Relaxed surfaces of BaCoSi2 (Pmmn)

Miller indices refer to the conventional cell with roughly a = 3.9 Å, b = 6.5 Å, c = 6.5 Å. A slab's termination, or an adsorbate's site, needn't be the most stable one. Unless it was free, the lattice is the bulk crystal's, which may come from another functional.

A (001) slab (4 Ba, 4 Co and 8 Si atoms), relaxed in r2SCAN:
16
Lattice="3.8717 0 0 0 6.4536 0 0 0 27.3237" pbc="T T F"
Ba 0.968 4.84 8.012
Si 2.904 0.368 9.675
Si 2.904 2.859 9.675
Co 0.968 1.613 9.954
Co 2.904 4.84 10.925
Si 0.968 3.582 11.162
Si 0.968 6.099 11.162
Ba 2.904 1.613 12.953
Ba 0.968 4.84 14.371
Si 2.904 0.355 16.162
Si 2.904 2.872 16.162
Co 0.968 1.613 16.399
Co 2.904 4.84 17.37
Si 0.968 3.595 17.648
Si 0.968 6.086 17.648
Ba 2.904 1.613 19.312
